Relaxed structures from a DFT study of these cases:
- atomic N on the Al-terminated θ-CuAl2(001) surface; 1.4 N atoms/nm²
- subsurface interstitial N under the Al-terminated θ-CuAl2(001) surface; 1.4 N atoms/nm²
- inward diffusion of N at the Al-terminated θ-CuAl2(001) surface; 1.4 N atoms/nm²
- outward diffusion of N at the Al-terminated θ-CuAl2(001) surface; 1.4 N atoms/nm²
- the transition state for diffusion of N into the Al-terminated θ-CuAl2(001) surface; 1.4 N atoms/nm²

They can include metastable forms, forms that only their symmetry keeps from distorting, and reference structures, such as a clean host or a free molecule. Many lattices were held, and may come from another functional. Learned potentials proposed many of the starting structures, and made any amorphous part.

A slab (48 Al, 20 Cu and 1 N atoms), relaxed in rev-vdW-DF2 with the first 24 atoms held:
69
Lattice="8.5418 0 0 0 8.5418 0 0 0 25.7" pbc="T T F"
Al 2.135 0.783 5.5
Al 5.054 2.135 5.5
Al 7.758 2.135 5.5
Al 2.135 3.488 5.5
Al 6.406 5.054 5.5
Al 0.783 6.406 5.5
Al 3.488 6.406 5.5
Al 6.406 7.758 5.5
Cu 0 0 6.717
Cu 4.271 0 6.717
Cu 0 4.271 6.717
Cu 4.271 4.271 6.717
Al 6.406 0.783 7.934
Al 0.783 2.135 7.934
Al 3.488 2.135 7.934
Al 6.406 3.488 7.934
Al 2.135 5.054 7.934
Al 5.054 6.406 7.934
Al 7.758 6.406 7.934
Al 2.135 7.758 7.934
Cu 0 0 9.15
Cu 4.271 0 9.15
Cu 0 4.271 9.15
Cu 4.271 4.271 9.15
Al 6.406 5.06 10.338
Al 0.774 6.407 10.343
Al 3.495 6.407 10.342
Al 6.406 7.756 10.34
Al 2.135 0.77 10.383
Al 5.044 2.136 10.369
Al 7.768 2.136 10.368
Al 2.135 3.503 10.384
Cu 4.287 4.287 11.57
Cu 8.525 4.287 11.57
Cu 4.286 8.528 11.571
Cu 8.526 8.528 11.571
Al 6.406 0.82 12.736
Al 0.783 2.137 12.727
Al 3.487 2.136 12.727
Al 6.406 3.454 12.735
Al 2.135 5.047 12.775
Al 4.88 6.408 12.785
Al 7.931 6.408 12.786
Al 2.135 7.768 12.775
N 6.406 6.409 13.868
Cu 0.057 0.065 14.003
Cu 4.213 0.065 14.003
Cu 0.057 4.209 14.001
Cu 4.213 4.209 14.001
Al 6.406 4.984 15.139
Al 6.405 7.834 15.14
Al 2.134 0.788 15.224
Al 5.068 2.138 15.186
Al 7.743 2.137 15.186
Al 2.134 3.484 15.219
Al 0.813 6.407 15.209
Al 3.457 6.407 15.209
Cu 4.293 4.293 16.48
Cu 8.518 4.293 16.48
Cu 4.293 8.522 16.483
Cu 8.518 8.521 16.484
Al 3.447 2.138 17.449
Al 6.405 0.814 17.506
Al 0.818 2.137 17.451
Al 6.405 3.467 17.507
Al 2.134 5.095 17.474
Al 5.09 6.407 17.505
Al 7.718 6.406 17.504
Al 2.135 7.711 17.472

A slab (48 Al, 20 Cu and 1 N atoms), relaxed in rev-vdW-DF2 with the first 24 atoms held:
69
Lattice="8.5418 0 0 0 8.5418 0 0 0 25.7" pbc="T T F"
Al 2.135 0.783 5.5
Al 5.054 2.135 5.5
Al 7.758 2.135 5.5
Al 2.135 3.488 5.5
Al 6.406 5.054 5.5
Al 0.783 6.406 5.5
Al 3.488 6.406 5.5
Al 6.406 7.758 5.5
Cu 0 0 6.717
Cu 4.271 0 6.717
Cu 0 4.271 6.717
Cu 4.271 4.271 6.717
Al 6.406 0.783 7.934
Al 0.783 2.135 7.934
Al 3.488 2.135 7.934
Al 6.406 3.488 7.934
Al 2.135 5.054 7.934
Al 5.054 6.406 7.934
Al 7.758 6.406 7.934
Al 2.135 7.758 7.934
Cu 0 0 9.15
Cu 4.271 0 9.15
Cu 0 4.271 9.15
Cu 4.271 4.271 9.15
Al 2.129 0.782 10.343
Al 5.054 2.135 10.348
Al 2.129 3.484 10.339
Al 3.501 6.406 10.34
Al 7.772 2.134 10.377
Al 6.412 5.046 10.359
Al 0.755 6.406 10.353
Al 6.412 7.766 10.354
Cu 4.287 0.008 11.558
Cu 8.538 0.002 11.58
Cu 4.286 4.26 11.557
Cu 8.539 4.265 11.579
Al 3.445 2.133 12.722
Al 2.147 5.057 12.67
Al 5.056 6.404 12.743
Al 2.144 7.751 12.666
Al 6.435 0.787 12.763
Al 0.72 2.132 12.813
Al 6.433 3.473 12.76
Al 7.755 6.403 12.75
Cu 4.304 0.018 13.966
Cu 4.303 4.247 13.963
Cu 0.005 4.261 14.056
Cu 0.006 8.54 14.058
Al 0.997 6.401 14.875
Al 2.209 0.679 15.025
Al 2.208 3.597 15.029
Al 5.275 2.135 15.092
Al 6.413 5.056 15.101
Al 6.413 7.744 15.109
Al 3.695 6.403 15.205
Al 8.287 2.124 15.53
N 1.608 2.133 16.147
Cu 4.351 0.098 16.467
Cu 4.359 4.17 16.464
Cu 0.086 4.793 16.651
Cu 0.088 8.001 16.659
Al 6.676 0.781 17.389
Al 6.684 3.473 17.385
Al 1.866 6.383 17.449
Al 6.958 6.393 17.563
Al 2.028 0.781 17.668
Al 2.017 3.468 17.671
Al 4.391 2.136 17.847
Al 4.408 6.402 17.83

A slab (48 Al, 20 Cu and 1 N atoms), relaxed in rev-vdW-DF2 with the first 24 atoms held:
69
Lattice="8.5418 0 0 0 8.5418 0 0 0 25.7" pbc="T T F"
Al 2.135 0.783 5.5
Al 5.054 2.135 5.5
Al 7.758 2.135 5.5
Al 2.135 3.488 5.5
Al 6.406 5.054 5.5
Al 0.783 6.406 5.5
Al 3.488 6.406 5.5
Al 6.406 7.758 5.5
Cu 0 0 6.717
Cu 4.271 0 6.717
Cu 0 4.271 6.717
Cu 4.271 4.271 6.717
Al 6.406 0.783 7.934
Al 0.783 2.135 7.934
Al 3.488 2.135 7.934
Al 6.406 3.488 7.934
Al 2.135 5.054 7.934
Al 5.054 6.406 7.934
Al 7.758 6.406 7.934
Al 2.135 7.758 7.934
Cu 0 0 9.15
Cu 4.271 0 9.15
Cu 0 4.271 9.15
Cu 4.271 4.271 9.15
Al 2.127 0.794 10.348
Al 5.054 2.135 10.343
Al 3.483 6.407 10.338
Al 7.772 2.142 10.367
Al 2.12 3.508 10.353
Al 6.405 5.054 10.35
Al 0.747 6.417 10.365
Al 6.415 7.78 10.382
Cu 4.261 4.266 11.543
Cu 4.266 0.007 11.557
Cu 8.537 0.036 11.599
Cu 8.523 4.28 11.574
Al 3.44 2.115 12.715
Al 2.104 5.072 12.737
Al 5.044 6.411 12.729
Al 2.118 7.731 12.696
Al 6.393 0.817 12.783
Al 6.413 3.49 12.753
Al 7.745 6.443 12.751
Al 0.707 2.161 12.879
Cu 4.277 4.26 13.924
Cu 8.516 4.321 14.018
Cu 4.286 8.54 13.972
Cu 8.454 0.048 14.082
Al 2.133 0.506 15.037
Al 2.207 3.398 14.987
Al 5.135 2.173 15.143
Al 6.381 5.128 15.11
Al 3.456 6.395 15.085
Al 0.73 6.453 15.119
Al 6.324 7.811 15.197
Al 8.144 2.27 15.601
Cu 4.31 4.308 16.352
Cu 4.134 0.209 16.538
N 1.217 3.039 16.591
Cu 8.415 4.605 16.605
Cu 0.044 8.487 16.654
Al 6.462 0.953 17.419
Al 6.394 3.716 17.534
Al 4.769 6.494 17.512
Al 7.369 6.553 17.534
Al 2.041 7.136 17.475
Al 1.763 1.459 17.574
Al 2.23 4.383 17.637
Al 4.187 2.334 17.952

A slab (48 Al, 20 Cu and 1 N atoms), relaxed in rev-vdW-DF2 with the first 24 atoms held:
69
Lattice="8.5418 0 0 0 8.5418 0 0 0 25.7" pbc="T T F"
Al 2.135 0.783 5.5
Al 5.054 2.135 5.5
Al 7.758 2.135 5.5
Al 2.135 3.488 5.5
Al 6.406 5.054 5.5
Al 0.783 6.406 5.5
Al 3.488 6.406 5.5
Al 6.406 7.758 5.5
Cu 0 0 6.717
Cu 4.271 0 6.717
Cu 0 4.271 6.717
Cu 4.271 4.271 6.717
Al 6.406 0.783 7.934
Al 0.783 2.135 7.934
Al 3.488 2.135 7.934
Al 6.406 3.488 7.934
Al 2.135 5.054 7.934
Al 5.054 6.406 7.934
Al 7.758 6.406 7.934
Al 2.135 7.758 7.934
Cu 0 0 9.15
Cu 4.271 0 9.15
Cu 0 4.271 9.15
Cu 4.271 4.271 9.15
Al 2.137 0.782 10.349
Al 0.778 6.398 10.349
Al 3.503 6.399 10.348
Al 5.055 2.13 10.357
Al 7.773 2.139 10.385
Al 2.134 3.502 10.35
Al 6.42 5.033 10.367
Al 6.41 7.755 10.351
Cu 0.018 4.272 11.59
Cu 4.291 4.255 11.562
Cu 4.295 8.537 11.566
Cu 8.539 8.532 11.557
Al 3.449 2.119 12.73
Al 5.068 6.396 12.73
Al 2.154 7.715 12.659
Al 6.445 0.798 12.756
Al 0.749 2.136 12.775
Al 6.455 3.479 12.774
Al 2.161 4.983 12.776
Al 7.775 6.398 12.756
Cu 4.333 0.027 13.99
Cu 4.281 4.217 13.969
Cu 0.011 8.533 13.998
Cu 0.05 4.288 14.093
Al 1.021 6.445 14.923
Al 2.221 0.614 15.029
Al 6.473 5.138 15.041
Al 5.262 2.133 15.108
Al 6.435 7.827 15.144
Al 3.762 6.409 15.207
Al 8.29 2.126 15.425
Al 2.228 3.734 15.397
N 1.579 2.079 16.004
Cu 4.564 4.244 16.421
Cu 4.318 0.084 16.573
Cu 0.043 8.134 16.615
Cu 0.413 4.967 16.863
Al 6.865 3.569 17.31
Al 6.68 0.892 17.427
Al 2.129 7.133 17.359
Al 7.095 6.425 17.544
Al 1.916 1.338 17.707
Al 4.427 2.266 17.854
Al 4.567 6.34 17.897
Al 2.596 4.449 18.019

A slab (48 Al, 20 Cu and 1 N atoms), relaxed in rev-vdW-DF2 with the first 24 atoms held:
69
Lattice="8.5418 0 0 0 8.5418 0 0 0 25.7" pbc="T T F"
Al 2.135 0.783 5.5
Al 5.054 2.135 5.5
Al 7.758 2.135 5.5
Al 2.135 3.488 5.5
Al 6.406 5.054 5.5
Al 0.783 6.406 5.5
Al 3.488 6.406 5.5
Al 6.406 7.758 5.5
Cu 0 0 6.717
Cu 4.271 0 6.717
Cu 0 4.271 6.717
Cu 4.271 4.271 6.717
Al 6.406 0.783 7.934
Al 0.783 2.135 7.934
Al 3.488 2.135 7.934
Al 6.406 3.488 7.934
Al 2.135 5.054 7.934
Al 5.054 6.406 7.934
Al 7.758 6.406 7.934
Al 2.135 7.758 7.934
Cu 0 0 9.15
Cu 4.271 0 9.15
Cu 0 4.271 9.15
Cu 4.271 4.271 9.15
Al 2.138 0.767 10.371
Al 5.049 2.134 10.368
Al 7.768 2.133 10.366
Al 2.138 3.493 10.366
Al 6.405 5.034 10.356
Al 0.783 6.405 10.357
Al 3.49 6.404 10.364
Al 6.405 7.77 10.35
Cu 4.278 0.006 11.573
Cu 8.537 0.001 11.562
Cu 0 4.261 11.56
Cu 4.274 4.256 11.572
Al 2.144 5.058 12.75
Al 5.032 6.4 12.737
Al 7.743 6.402 12.715
Al 6.404 0.774 12.774
Al 0.78 2.13 12.759
Al 3.508 2.129 12.789
Al 6.405 3.485 12.767
Al 2.143 7.75 12.751
Cu 4.274 0.006 14.019
Cu 0.006 4.27 13.976
Cu 4.269 4.252 14.017
Cu 8.54 8.533 13.98
Al 2.123 0.786 15.138
Al 7.74 2.132 15.139
Al 0.626 6.404 15.116
Al 5.049 2.13 15.213
Al 2.126 3.459 15.154
Al 6.405 5.029 15.183
Al 3.757 6.398 15.167
Al 6.402 7.747 15.194
N 2.185 6.441 16.087
Cu 8.479 0.006 16.469
Cu 8.515 4.232 16.456
Cu 4.319 0.022 16.572
Cu 4.287 4.209 16.564
Al 6.429 0.868 17.507
Al 0.691 2.111 17.511
Al 3.289 2.103 17.451
Al 6.432 3.485 17.535
Al 2.105 5.089 17.475
Al 2.099 7.755 17.503
Al 5.207 6.372 17.552
Al 7.845 6.377 17.589

A slab (48 Al, 20 Cu and 1 N atoms), relaxed in rev-vdW-DF2 with the first 24 atoms held:
69
Lattice="8.5418 0 0 0 8.5418 0 0 0 25.7" pbc="T T F"
Al 2.135 0.783 5.5
Al 5.054 2.135 5.5
Al 7.758 2.135 5.5
Al 2.135 3.488 5.5
Al 6.406 5.054 5.5
Al 0.783 6.406 5.5
Al 3.488 6.406 5.5
Al 6.406 7.758 5.5
Cu 0 0 6.717
Cu 4.271 0 6.717
Cu 0 4.271 6.717
Cu 4.271 4.271 6.717
Al 6.406 0.783 7.934
Al 0.783 2.135 7.934
Al 3.488 2.135 7.934
Al 6.406 3.488 7.934
Al 2.135 5.054 7.934
Al 5.054 6.406 7.934
Al 7.758 6.406 7.934
Al 2.135 7.758 7.934
Cu 0 0 9.15
Cu 4.271 0 9.15
Cu 0 4.271 9.15
Cu 4.271 4.271 9.15
Al 0.801 6.408 10.335
Al 2.149 0.773 10.354
Al 5.051 2.135 10.365
Al 7.77 2.136 10.351
Al 2.149 3.505 10.358
Al 6.408 5.045 10.352
Al 3.517 6.407 10.363
Al 6.409 7.771 10.353
Cu 0.013 0.001 11.544
Cu 0.012 4.275 11.545
Cu 4.294 0 11.587
Cu 4.295 4.272 11.587
Al 0.835 2.137 12.717
Al 7.777 6.41 12.743
Al 6.427 0.78 12.759
Al 3.536 2.136 12.794
Al 6.427 3.496 12.759
Al 2.164 5.066 12.756
Al 5.078 6.407 12.805
Al 2.162 7.752 12.752
Cu 0.033 0.019 13.942
Cu 0.034 4.259 13.941
Cu 4.303 4.296 14.039
Cu 4.305 8.519 14.039
Al 2.192 0.773 15.146
Al 5.184 2.141 15.113
Al 7.88 2.14 15.129
Al 2.192 3.487 15.142
Al 0.802 6.411 15.07
Al 6.488 5.053 15.163
Al 3.533 6.407 15.217
Al 6.489 7.761 15.165
Cu 0.146 4.318 16.413
Cu 0.142 8.501 16.418
Cu 4.438 0.195 16.532
Cu 4.441 4.085 16.539
N 3.613 6.391 17.202
Al 6.616 0.789 17.512
Al 3.24 2.137 17.495
Al 6.622 3.493 17.517
Al 5.525 6.411 17.455
Al 0.597 2.14 17.594
Al 2.27 4.979 17.578
Al 2.271 7.811 17.564
Al 8.285 6.406 17.733

A slab (48 Al, 20 Cu and 1 N atoms), relaxed in rev-vdW-DF2 with the first 24 atoms held:
69
Lattice="8.5418 0 0 0 8.5418 0 0 0 25.7" pbc="T T F"
Al 2.135 0.783 5.5
Al 5.054 2.135 5.5
Al 7.758 2.135 5.5
Al 2.135 3.488 5.5
Al 6.406 5.054 5.5
Al 0.783 6.406 5.5
Al 3.488 6.406 5.5
Al 6.406 7.758 5.5
Cu 0 0 6.717
Cu 4.271 0 6.717
Cu 0 4.271 6.717
Cu 4.271 4.271 6.717
Al 6.406 0.783 7.934
Al 0.783 2.135 7.934
Al 3.488 2.135 7.934
Al 6.406 3.488 7.934
Al 2.135 5.054 7.934
Al 5.054 6.406 7.934
Al 7.758 6.406 7.934
Al 2.135 7.758 7.934
Cu 0 0 9.15
Cu 4.271 0 9.15
Cu 0 4.271 9.15
Cu 4.271 4.271 9.15
Al 3.479 6.406 10.343
Al 2.126 0.77 10.365
Al 5.035 2.136 10.351
Al 7.763 2.137 10.367
Al 2.125 3.502 10.367
Al 6.407 5.046 10.367
Al 0.759 6.407 10.375
Al 6.407 7.767 10.367
Cu 4.263 0.001 11.552
Cu 8.534 0.005 11.578
Cu 4.263 4.271 11.552
Cu 8.534 4.269 11.579
Al 3.465 2.136 12.73
Al 5.043 6.406 12.75
Al 6.405 0.781 12.756
Al 0.751 2.136 12.792
Al 6.404 3.49 12.755
Al 2.115 5.064 12.777
Al 7.777 6.407 12.805
Al 2.115 7.753 12.773
Cu 4.255 0.013 13.958
Cu 8.526 0 14.035
Cu 4.253 4.257 13.959
Cu 8.527 4.271 14.036
Al 5.076 2.135 15.117
Al 6.373 5.052 15.13
Al 3.478 6.405 15.131
Al 6.374 7.755 15.129
Al 2.108 0.75 15.183
Al 7.777 2.137 15.23
Al 2.107 3.508 15.183
Al 0.782 6.406 15.249
Cu 4.243 0.007 16.403
Cu 4.236 4.264 16.405
Cu 8.498 4.332 16.584
Cu 8.498 8.479 16.581
Al 7.234 6.409 17.43
Al 6.332 0.815 17.465
Al 0.843 2.132 17.499
Al 3.512 2.133 17.461
Al 6.326 3.468 17.47
Al 2.107 4.943 17.616
Al 2.111 7.888 17.625
Al 4.513 6.406 17.781
N 2.771 6.412 18.509
